Relaxed crystal structures

Y2(CN2)NBr (Cmmm), relaxed in r2SCAN+rVV10:
{"group": "Cmmm", "cell": {"a": 9.18, "b": 13.09, "c": 3.716}, "sites": [["Y", "4g", 0.2192, 0, 0], ["Y", "4j", 0, 0.368, 0.5], ["C", "4e", 0.25, 0.25, 0], ["N", "4h", 0.3452, 0, 0.5], ["N", "8p", 0.1688, 0.3243, 0], ["Br", "4j", 0, 0.1272, 0.5]]}
